Relaxed structures from a DFT study of Ca substituting for Al at the (01-12) twin boundary in corundum Al2O3

They can include metastable forms and reference structures, such as a clean host or a free molecule. Learned potentials proposed many of the starting structures, and made any amorphous part.

A periodic cell (159 Al, 1 Ca and 240 O atoms, charge -1), relaxed in r2SCAN:
400
Lattice="9.519 5.1299 0 0 10.2597 0 0 0 34.7817" pbc="T T T"
O 0.488 3.772 0.648
O 5.247 3.772 0.648
O 4.247 6.337 0.648
O 9.007 6.337 0.648
O 0.488 8.902 0.648
O 5.247 8.902 0.648
O 4.247 11.467 0.648
O 9.007 11.467 0.648
Al 3.539 3.13 1
Al 1.196 5.695 1
Al 5.956 5.695 0.999
Al 3.539 8.26 1
Al 8.298 8.26 1
Al 1.196 10.825 1
Al 5.956 10.825 0.999
Al 8.298 13.39 1
O 2.118 2.026 1.745
O 2.617 4.591 1.745
O 7.376 4.591 1.745
O 2.118 7.156 1.745
O 6.878 7.156 1.745
O 2.617 9.721 1.745
O 7.376 9.721 1.745
O 6.878 12.286 1.745
Al 1.173 3.45 2.447
Al 5.933 3.45 2.447
Al 3.562 6.015 2.447
Al 8.321 6.015 2.447
Al 1.173 8.58 2.447
Al 5.933 8.58 2.447
Al 3.562 11.145 2.447
Al 8.321 11.145 2.447
O 4.286 2.669 2.778
O 0.449 5.234 2.778
O 5.208 5.234 2.778
O 4.286 7.799 2.778
O 9.045 7.799 2.778
O 0.449 10.364 2.778
O 5.208 10.364 2.778
O 9.045 12.929 2.778
O 1.907 3.538 4.14
O 2.827 6.104 4.14
O 7.586 6.104 4.14
O 1.907 8.668 4.14
O 6.667 8.668 4.14
O 2.827 11.233 4.14
O 7.586 11.234 4.14
O 6.666 13.799 4.14
Al 3.555 2.766 4.497
Al 1.178 5.331 4.498
Al 5.938 5.331 4.498
Al 3.556 7.896 4.497
Al 8.315 7.896 4.498
Al 1.178 10.461 4.497
Al 5.937 10.461 4.498
Al 8.315 13.026 4.497
O 0.256 1.653 5.192
O 4.477 4.217 5.192
O 0.256 6.783 5.192
O 5.016 6.782 5.192
O 4.477 9.347 5.192
O 9.236 9.348 5.192
O 5.016 11.912 5.192
O 9.236 14.477 5.192
Al 1.177 3.097 5.917
Al 3.556 5.662 5.917
Al 8.315 5.662 5.917
Al 1.177 8.227 5.917
Al 5.937 8.227 5.917
Al 3.556 10.792 5.918
Al 8.315 10.792 5.917
Al 5.937 13.357 5.918
O 2.83 2.33 6.263
O 1.903 4.896 6.263
O 6.662 4.895 6.263
O 2.83 7.461 6.263
O 7.59 7.46 6.264
O 1.903 10.025 6.263
O 6.662 10.025 6.263
O 7.589 12.591 6.263
O 0.445 3.187 7.606
O 5.205 3.187 7.608
O 4.288 5.752 7.607
O 9.046 5.752 7.607
O 0.445 8.318 7.607
O 5.205 8.318 7.606
O 4.287 10.882 7.607
O 9.045 10.884 7.606
Al 3.556 2.417 7.978
Al 1.175 4.984 7.977
Al 5.936 4.982 7.978
Al 3.556 7.549 7.977
Al 8.316 7.548 7.978
Al 1.176 10.113 7.978
Al 5.935 10.113 7.978
Al 8.315 12.679 7.977
O 2.097 1.304 8.668
O 2.635 3.869 8.667
O 2.098 6.436 8.666
O 6.857 6.434 8.669
O 2.634 9 8.668
O 7.394 8.999 8.671
O 6.856 11.564 8.669
O 7.394 14.13 8.669
Al 1.176 2.747 9.394
Al 3.556 5.312 9.392
Al 8.315 5.312 9.397
Al 1.176 7.878 9.395
Al 5.936 7.877 9.395
Al 3.556 10.441 9.396
Al 8.313 10.444 9.396
Al 5.934 13.006 9.395
O 5.208 4.544 9.738
O 0.45 4.55 9.729
O 4.284 7.112 9.734
O 9.042 7.109 9.735
O 0.449 9.675 9.738
O 5.208 9.674 9.737
O 4.282 12.239 9.738
O 9.041 12.243 9.736
O 1.905 2.835 11.076
O 2.827 5.406 11.073
O 7.585 5.403 11.082
O 1.906 7.969 11.08
O 6.664 7.966 11.082
O 2.827 10.527 11.081
O 7.579 10.539 11.082
O 6.664 13.098 11.081
Al 1.174 4.64 11.447
Al 3.546 2.062 11.458
Al 5.94 4.63 11.456
Al 3.555 7.197 11.452
Al 8.313 7.2 11.455
Al 1.18 9.765 11.458
Al 5.937 9.759 11.457
Al 8.312 12.333 11.457
O 0.25 6.097 12.144
O 5.016 6.083 12.144
O 9.226 8.664 12.114
O 5.015 11.211 12.148
O 0.253 0.955 12.151
O 4.475 3.514 12.156
O 4.481 8.645 12.153
O 9.236 13.784 12.156
Al 1.162 2.411 12.88
Al 3.553 4.96 12.873
Al 8.319 4.97 12.887
Al 1.177 7.533 12.878
Al 5.936 7.52 12.88
Al 3.563 10.089 12.888
Al 8.318 10.096 12.872
Al 5.93 12.652 12.878
O 2.821 1.616 13.204
O 1.888 4.217 13.175
O 6.668 4.183 13.207
O 7.583 6.749 13.215
O 2.829 6.76 13.203
O 1.909 9.312 13.211
O 6.674 9.314 13.212
O 7.58 11.893 13.213
O 0.378 2.569 14.511
O 4.321 5.095 14.555
O 9.057 5.068 14.592
O 0.444 7.639 14.582
O 5.202 7.629 14.585
O 4.343 10.183 14.564
O 9.033 10.231 14.564
O 5.214 12.742 14.586
Al 1.166 4.287 14.907
Al 5.93 4.268 14.913
Al 3.563 6.828 14.916
Al 8.335 6.844 14.943
Al 1.187 9.413 14.94
Al 5.945 9.393 14.925
Al 3.541 11.971 14.925
Al 8.319 11.99 14.925
O 2.722 3.255 15.446
O 2.131 5.724 15.594
O 6.826 5.691 15.587
O 2.624 8.228 15.63
O 7.367 8.272 15.629
O 2.231 10.732 15.586
O 6.87 10.833 15.638
O 7.366 13.408 15.623
Al 3.547 4.585 16.346
Al 8.289 4.606 16.405
Al 1.196 7.146 16.376
Al 5.956 7.124 16.376
Al 3.54 9.68 16.369
Al 8.265 9.752 16.385
Al 5.943 12.289 16.388
Ca 1.244 2.134 16.647
O 5.242 3.93 16.738
O 0.444 4.194 16.725
O 4.248 6.481 16.735
O 0.503 9.077 16.749
O 5.244 9.056 16.745
O 8.982 11.713 16.732
O 8.79 6.401 16.78
O 4.239 11.648 16.757
O 2.818 3.833 18.012
O 6.568 6.45 18.077
O 1.863 6.454 18.052
O 2.892 8.95 18.072
O 7.612 9.034 18.057
O 6.626 11.607 18.058
O 7.615 14.16 18.066
O 2.018 11.342 18.305
Al 5.9 4.55 18.386
Al 1.147 4.603 18.369
Al 3.573 7.111 18.381
Al 8.294 7.058 18.413
Al 1.193 9.644 18.422
Al 5.912 9.662 18.4
Al 3.617 12.177 18.449
Al 8.333 12.267 18.379
O 0.269 3.034 19.07
O 4.99 3.074 19.163
O 4.464 5.626 19.153
O 9.261 5.633 19.193
O 0.236 8.208 19.165
O 5.002 8.206 19.179
O 4.534 10.748 19.188
O 9.249 10.788 19.157
Al 3.534 4.198 19.844
Al 8.317 9.345 19.821
Al 1.206 1.604 19.884
Al 1.182 6.789 19.854
Al 5.924 6.777 19.854
Al 3.551 9.327 19.869
Al 5.964 11.911 19.854
Al 8.308 14.481 19.856
O 2.834 2.443 20.237
O 1.898 4.995 20.187
O 6.658 5.005 20.205
O 2.831 7.542 20.216
O 7.592 7.562 20.189
O 6.689 10.135 20.209
O 7.587 12.708 20.208
O 1.912 10.047 20.302
O 9.056 9.253 21.541
O 0.454 1.567 21.578
O 4.285 4.138 21.567
O 0.452 6.698 21.567
O 5.209 6.698 21.569
O 4.295 9.256 21.579
O 5.218 11.829 21.569
O 9.037 14.39 21.58
Al 3.566 2.342 21.919
Al 1.181 4.902 21.895
Al 5.933 4.905 21.903
Al 3.556 7.466 21.913
Al 8.322 7.472 21.894
Al 1.176 10.011 21.944
Al 5.945 10.036 21.899
Al 8.321 12.604 21.905
O 2.1 3.466 22.633
O 2.636 6.022 22.626
O 7.398 6.031 22.623
O 6.867 8.592 22.618
O 2.643 11.16 22.65
O 7.404 11.157 22.625
O 6.855 13.723 22.63
O 2.106 8.579 22.658
Al 1.181 2.015 23.326
Al 3.561 4.579 23.325
Al 8.312 4.578 23.326
Al 1.176 7.134 23.331
Al 5.942 7.144 23.323
Al 3.569 9.707 23.33
Al 8.322 9.706 23.32
Al 5.941 12.271 23.326
O 4.292 2.786 23.697
O 0.449 5.346 23.691
O 5.21 5.35 23.695
O 4.296 7.911 23.701
O 9.05 7.917 23.691
O 0.447 10.475 23.702
O 5.217 10.479 23.696
O 9.047 13.041 23.698
O 1.906 1.935 25.042
O 2.833 4.498 25.04
O 7.59 4.499 25.04
O 1.908 7.058 25.042
O 6.669 7.064 25.037
O 2.835 9.628 25.044
O 7.592 9.628 25.036
O 6.669 12.193 25.039
Al 3.559 2.703 25.388
Al 1.18 5.265 25.387
Al 5.938 5.269 25.387
Al 3.56 7.831 25.388
Al 8.32 7.833 25.384
Al 1.181 10.396 25.391
Al 5.942 10.397 25.388
Al 8.32 12.962 25.388
O 0.259 3.825 26.104
O 5.018 3.825 26.105
O 4.482 6.39 26.106
O 9.24 6.39 26.105
O 0.259 8.954 26.106
O 5.02 8.955 26.107
O 4.482 11.52 26.105
O 9.241 11.518 26.105
Al 1.181 2.378 26.803
Al 3.559 4.943 26.803
Al 8.318 4.943 26.802
Al 1.181 7.505 26.803
Al 5.941 7.508 26.802
Al 3.56 10.072 26.802
Al 8.319 10.072 26.802
Al 5.94 12.638 26.802
O 2.83 3.148 27.169
O 1.909 5.711 27.17
O 6.669 5.714 27.168
O 2.83 8.276 27.169
O 7.59 8.279 27.168
O 1.91 10.843 27.169
O 6.67 10.843 27.168
O 7.589 13.408 27.168
O 0.453 2.299 28.511
O 4.286 4.864 28.511
O 0.453 7.428 28.511
O 5.213 7.429 28.511
O 4.286 9.994 28.511
O 9.046 9.993 28.511
O 5.212 12.559 28.51
O 9.046 15.124 28.511
Al 3.561 3.068 28.864
Al 1.178 5.632 28.865
Al 5.938 5.633 28.864
Al 3.561 8.197 28.864
Al 8.32 8.198 28.864
Al 1.178 10.762 28.864
Al 5.938 10.763 28.864
Al 8.32 13.328 28.864
O 2.639 1.624 29.581
O 2.1 4.189 29.581
O 6.859 4.189 29.581
O 2.639 6.754 29.582
O 7.398 6.754 29.581
O 2.1 9.319 29.581
O 6.859 9.319 29.581
O 7.398 11.884 29.581
Al 1.178 2.741 30.282
Al 3.56 5.306 30.282
Al 8.319 5.306 30.282
Al 1.178 7.871 30.282
Al 5.938 7.871 30.282
Al 3.56 10.436 30.282
Al 8.319 10.436 30.282
Al 5.938 13.001 30.282
O 0.45 0.95 30.635
O 4.288 3.515 30.635
O 0.45 6.08 30.635
O 5.21 6.08 30.635
O 4.288 8.645 30.635
O 9.047 8.645 30.635
O 5.21 11.21 30.635
O 9.047 13.775 30.635
O 1.908 2.653 31.995
O 2.829 5.218 31.995
O 7.588 5.218 31.995
O 1.908 7.783 31.995
O 6.668 7.783 31.995
O 2.829 10.348 31.995
O 7.588 10.348 31.995
O 6.668 12.913 31.995
Al 1.184 0.871 32.333
Al 3.553 3.436 32.333
Al 1.184 6.001 32.333
Al 5.943 6.001 32.333
Al 3.553 8.566 32.333
Al 8.313 8.566 32.333
Al 5.943 11.131 32.333
Al 8.313 13.696 32.333
O 0.237 4.579 33.028
O 4.997 4.579 33.028
O 4.499 7.144 33.028
O 9.259 7.144 33.028
O 0.237 9.709 33.028
O 4.997 9.709 33.028
O 4.499 12.273 33.028
O 9.259 12.274 33.028
Al 1.159 3.121 33.782
Al 3.578 5.686 33.782
Al 8.337 5.686 33.782
Al 1.159 8.251 33.782
Al 5.918 8.251 33.782
Al 3.578 10.816 33.782
Al 8.337 10.816 33.782
Al 5.918 13.381 33.782
O 1.868 1.2 34.127
O 2.869 3.765 34.127
O 1.868 6.33 34.127
O 6.627 6.33 34.127
O 2.869 8.895 34.127
O 7.628 8.895 34.127
O 6.627 11.46 34.127
O 7.628 14.025 34.127

A periodic cell (160 Al and 240 O atoms), relaxed in r2SCAN:
400
Lattice="9.519 5.1299 0 0 10.2597 0 0 0 34.7817" pbc="T T T"
O 0.49 3.769 0.651
O 5.249 3.769 0.651
O 4.249 6.334 0.651
O 9.009 6.334 0.651
O 0.49 8.899 0.651
O 5.249 8.899 0.651
O 4.249 11.464 0.651
O 9.009 11.464 0.651
Al 3.54 3.126 0.997
Al 1.199 5.69 0.997
Al 5.959 5.691 0.997
Al 3.54 8.255 0.997
Al 8.3 8.255 0.997
Al 1.199 10.82 0.997
Al 5.959 10.82 0.997
Al 8.3 13.385 0.997
O 2.121 2.019 1.751
O 2.618 4.584 1.751
O 7.378 4.584 1.751
O 2.121 7.149 1.751
O 6.881 7.149 1.751
O 2.618 9.714 1.751
O 7.378 9.714 1.751
O 6.881 12.279 1.751
Al 1.175 3.443 2.448
Al 5.935 3.443 2.448
Al 3.564 6.008 2.448
Al 8.323 6.008 2.448
Al 1.175 8.573 2.448
Al 5.935 8.573 2.448
Al 3.564 11.138 2.448
Al 8.323 11.138 2.448
O 4.29 2.66 2.787
O 0.45 5.225 2.787
O 5.209 5.225 2.787
O 4.29 7.79 2.787
O 9.049 7.79 2.787
O 0.45 10.355 2.787
O 5.209 10.355 2.787
O 9.049 12.92 2.787
O 1.909 3.527 4.151
O 2.83 6.092 4.151
O 7.59 6.092 4.151
O 1.909 8.657 4.151
O 6.668 8.657 4.151
O 2.83 11.222 4.151
O 7.59 11.222 4.151
O 6.668 13.787 4.151
Al 3.559 2.754 4.5
Al 1.18 5.319 4.5
Al 5.94 5.319 4.5
Al 3.559 7.884 4.5
Al 8.318 7.884 4.5
Al 1.18 10.449 4.5
Al 5.94 10.449 4.5
Al 8.318 13.014 4.5
O 0.259 1.636 5.208
O 4.48 4.201 5.208
O 0.259 6.766 5.208
O 5.018 6.766 5.208
O 4.48 9.331 5.208
O 9.24 9.331 5.208
O 5.018 11.896 5.208
O 9.24 14.461 5.208
Al 1.181 3.083 5.922
Al 3.558 5.648 5.922
Al 8.318 5.648 5.922
Al 1.181 8.213 5.922
Al 5.94 8.213 5.922
Al 3.558 10.777 5.922
Al 8.318 10.777 5.922
Al 5.94 13.342 5.922
O 2.832 2.314 6.279
O 1.908 4.878 6.279
O 6.667 4.878 6.279
O 2.832 7.443 6.279
O 7.591 7.443 6.279
O 1.908 10.008 6.279
O 6.667 10.008 6.279
O 7.591 12.573 6.279
O 0.45 3.168 7.626
O 5.21 3.168 7.626
O 4.289 5.733 7.626
O 9.048 5.733 7.626
O 0.45 8.298 7.626
O 5.21 8.298 7.626
O 4.289 10.863 7.626
O 9.048 10.863 7.626
Al 3.559 2.398 7.983
Al 1.18 4.963 7.983
Al 5.939 4.963 7.983
Al 3.559 7.528 7.983
Al 8.319 7.528 7.983
Al 1.18 10.093 7.983
Al 5.939 10.093 7.983
Al 8.319 12.658 7.983
O 2.102 1.279 8.692
O 2.638 3.844 8.692
O 2.102 6.409 8.692
O 6.861 6.409 8.692
O 2.638 8.974 8.692
O 7.397 8.974 8.692
O 6.861 11.539 8.692
O 7.397 14.104 8.692
Al 1.18 2.725 9.402
Al 3.559 5.29 9.402
Al 8.319 5.29 9.402
Al 1.18 7.855 9.402
Al 5.939 7.855 9.402
Al 3.559 10.42 9.402
Al 8.319 10.42 9.402
Al 5.939 12.985 9.402
O 0.451 4.521 9.759
O 5.21 4.521 9.759
O 4.289 7.086 9.759
O 9.048 7.086 9.759
O 0.451 9.651 9.759
O 5.21 9.651 9.759
O 4.289 12.216 9.759
O 9.048 12.216 9.759
O 1.908 2.81 11.106
O 2.832 5.375 11.106
O 7.591 5.375 11.106
O 1.908 7.94 11.106
O 6.667 7.94 11.106
O 2.832 10.505 11.106
O 7.591 10.505 11.106
O 6.667 13.07 11.106
Al 3.559 2.041 11.463
Al 1.181 4.606 11.463
Al 5.94 4.606 11.463
Al 3.558 7.171 11.463
Al 8.318 7.171 11.463
Al 1.181 9.736 11.463
Al 5.94 9.736 11.463
Al 8.318 12.301 11.463
O 0.259 0.923 12.177
O 4.481 3.487 12.177
O 0.259 6.052 12.177
O 5.018 6.052 12.177
O 4.481 8.617 12.177
O 9.24 8.617 12.177
O 5.018 11.182 12.177
O 9.24 13.747 12.177
Al 1.18 2.37 12.885
Al 3.559 4.935 12.886
Al 8.319 4.935 12.886
Al 1.18 7.5 12.886
Al 5.94 7.5 12.886
Al 3.559 10.065 12.886
Al 8.319 10.065 12.886
Al 5.94 12.63 12.885
O 2.83 1.597 13.235
O 1.909 4.162 13.235
O 6.668 4.161 13.235
O 2.83 6.726 13.235
O 7.59 6.726 13.235
O 1.909 9.291 13.235
O 6.668 9.291 13.235
O 7.59 11.856 13.235
O 0.45 2.463 14.599
O 4.29 5.028 14.599
O 9.049 5.028 14.599
O 0.45 7.593 14.599
O 5.209 7.593 14.599
O 4.29 10.158 14.599
O 9.049 10.158 14.599
O 5.209 12.723 14.599
Al 1.175 4.245 14.937
Al 5.935 4.245 14.937
Al 3.564 6.811 14.937
Al 8.323 6.81 14.937
Al 1.175 9.375 14.937
Al 5.935 9.375 14.937
Al 3.564 11.94 14.937
Al 8.324 11.94 14.937
O 2.618 3.104 15.635
O 2.121 5.669 15.634
O 6.881 5.669 15.634
O 2.618 8.234 15.634
O 7.378 8.234 15.634
O 2.121 10.799 15.634
O 6.881 10.799 15.634
O 7.378 13.364 15.634
Al 1.199 1.998 16.389
Al 3.54 4.563 16.389
Al 8.3 4.563 16.389
Al 1.199 7.128 16.389
Al 5.959 7.128 16.389
Al 3.54 9.693 16.389
Al 8.3 9.693 16.389
Al 5.959 12.258 16.389
O 0.49 3.919 16.735
O 5.25 3.919 16.735
O 4.25 6.484 16.735
O 9.009 6.484 16.735
O 0.49 9.049 16.735
O 5.25 9.049 16.735
O 4.25 11.614 16.735
O 9.009 11.614 16.735
O 1.87 1.355 18.042
O 2.87 3.92 18.042
O 1.87 6.484 18.042
O 6.629 6.484 18.042
O 2.87 9.049 18.042
O 7.629 9.049 18.042
O 6.629 11.614 18.042
O 7.629 14.179 18.042
Al 3.579 1.998 18.389
Al 1.161 4.563 18.389
Al 5.92 4.563 18.389
Al 3.579 7.128 18.389
Al 8.338 7.128 18.388
Al 1.161 9.693 18.389
Al 5.92 9.693 18.389
Al 8.338 12.258 18.389
O 0.239 3.105 19.143
O 4.998 3.104 19.143
O 4.501 5.669 19.143
O 9.261 5.669 19.143
O 0.239 8.234 19.143
O 4.998 8.234 19.143
O 4.501 10.799 19.143
O 9.261 10.799 19.143
Al 1.185 1.681 19.84
Al 3.555 4.246 19.84
Al 1.185 6.81 19.84
Al 5.944 6.81 19.84
Al 3.555 9.375 19.84
Al 8.315 9.375 19.84
Al 5.944 11.94 19.84
Al 8.315 14.505 19.84
O 2.83 2.463 20.178
O 1.91 5.028 20.179
O 6.67 5.028 20.178
O 2.83 7.593 20.178
O 7.589 7.593 20.179
O 1.91 10.158 20.178
O 6.67 10.158 20.178
O 7.589 12.723 20.178
O 0.451 1.597 21.543
O 4.289 4.162 21.543
O 0.451 6.726 21.543
O 5.21 6.727 21.543
O 4.289 9.291 21.543
O 9.048 9.291 21.543
O 5.21 11.856 21.543
O 9.048 14.421 21.543
Al 3.56 2.37 21.892
Al 1.179 4.935 21.892
Al 5.939 4.935 21.892
Al 3.56 7.5 21.892
Al 8.32 7.5 21.892
Al 1.179 10.065 21.892
Al 5.939 10.065 21.892
Al 8.32 12.63 21.892
O 2.101 3.487 22.6
O 2.639 6.052 22.6
O 7.398 6.052 22.6
O 2.101 8.617 22.6
O 6.86 8.617 22.6
O 2.639 11.182 22.6
O 7.398 11.182 22.6
O 6.861 13.747 22.6
Al 1.179 2.041 23.314
Al 3.561 4.606 23.314
Al 8.32 4.606 23.314
Al 1.179 7.171 23.314
Al 5.939 7.171 23.314
Al 3.561 9.736 23.314
Al 8.32 9.736 23.314
Al 5.939 12.301 23.314
O 0.452 0.245 23.672
O 4.288 2.81 23.672
O 0.452 5.375 23.672
O 5.212 5.375 23.672
O 4.288 7.94 23.672
O 9.047 7.94 23.672
O 5.212 10.505 23.672
O 9.047 13.07 23.672
O 1.909 1.956 25.018
O 2.831 4.521 25.018
O 7.59 4.521 25.018
O 1.909 7.086 25.018
O 6.669 7.086 25.018
O 2.831 9.651 25.018
O 7.59 9.651 25.018
O 6.669 12.216 25.018
Al 3.56 2.725 25.375
Al 1.18 5.29 25.375
Al 5.939 5.29 25.375
Al 3.56 7.855 25.375
Al 8.319 7.855 25.375
Al 1.18 10.42 25.375
Al 5.939 10.42 25.375
Al 8.319 12.985 25.375
O 0.258 3.845 26.085
O 5.018 3.844 26.085
O 4.481 6.409 26.085
O 9.241 6.409 26.085
O 0.258 8.974 26.085
O 5.018 8.974 26.085
O 4.481 11.539 26.085
O 9.241 11.539 26.085
Al 1.18 2.398 26.794
Al 3.56 4.963 26.794
Al 8.319 4.963 26.794
Al 1.18 7.528 26.794
Al 5.939 7.528 26.794
Al 3.56 10.093 26.794
Al 8.319 10.093 26.794
Al 5.939 12.658 26.794
O 2.83 3.168 27.151
O 1.909 5.733 27.151
O 6.669 5.733 27.151
O 2.83 8.298 27.151
O 7.59 8.298 27.151
O 1.909 10.863 27.151
O 6.669 10.863 27.151
O 7.59 13.428 27.151
O 0.452 2.314 28.498
O 4.288 4.879 28.498
O 9.047 4.879 28.498
O 0.452 7.444 28.498
O 5.212 7.444 28.498
O 4.288 10.008 28.498
O 9.047 10.008 28.498
O 5.212 12.573 28.498
Al 3.561 3.083 28.855
Al 1.179 5.648 28.855
Al 5.939 5.648 28.855
Al 3.561 8.213 28.855
Al 8.32 8.213 28.855
Al 1.179 10.778 28.855
Al 5.939 10.778 28.855
Al 8.32 13.343 28.855
O 2.639 1.636 29.569
O 2.101 4.201 29.569
O 6.86 4.201 29.569
O 2.639 6.766 29.569
O 7.398 6.766 29.569
O 2.101 9.331 29.569
O 6.86 9.331 29.569
O 7.398 11.896 29.569
Al 1.179 2.754 30.277
Al 3.56 5.319 30.277
Al 8.32 5.319 30.277
Al 1.179 7.884 30.277
Al 5.939 7.884 30.277
Al 3.56 10.449 30.277
Al 8.32 10.449 30.277
Al 5.939 13.014 30.277
O 0.451 0.962 30.626
O 4.289 3.527 30.626
O 0.451 6.092 30.626
O 5.21 6.092 30.626
O 4.289 8.657 30.626
O 9.048 8.657 30.626
O 5.21 11.222 30.626
O 9.048 13.787 30.626
O 1.91 2.66 31.99
O 2.829 5.225 31.99
O 7.589 5.225 31.99
O 1.91 7.79 31.99
O 6.67 7.79 31.99
O 2.829 10.355 31.99
O 7.589 10.355 31.99
O 6.67 12.92 31.99
Al 1.184 0.878 32.328
Al 3.555 3.443 32.328
Al 1.184 6.008 32.328
Al 5.944 6.008 32.328
Al 3.555 8.573 32.328
Al 8.315 8.573 32.328
Al 5.944 11.138 32.328
Al 8.315 13.703 32.328
O 0.239 4.584 33.026
O 4.998 4.584 33.026
O 4.501 7.149 33.026
O 9.26 7.149 33.026
O 0.239 9.714 33.026
O 4.998 9.714 33.026
O 4.501 12.279 33.026
O 9.26 12.279 33.026
Al 1.161 3.126 33.779
Al 3.579 5.691 33.779
Al 8.338 5.691 33.779
Al 1.161 8.255 33.779
Al 5.92 8.255 33.779
Al 3.579 10.82 33.779
Al 8.338 10.82 33.779
Al 5.92 13.385 33.779
O 1.87 1.204 34.126
O 2.87 3.769 34.126
O 1.87 6.334 34.126
O 6.629 6.334 34.126
O 2.87 8.899 34.126
O 7.629 8.899 34.126
O 6.629 11.464 34.126
O 7.629 14.029 34.126
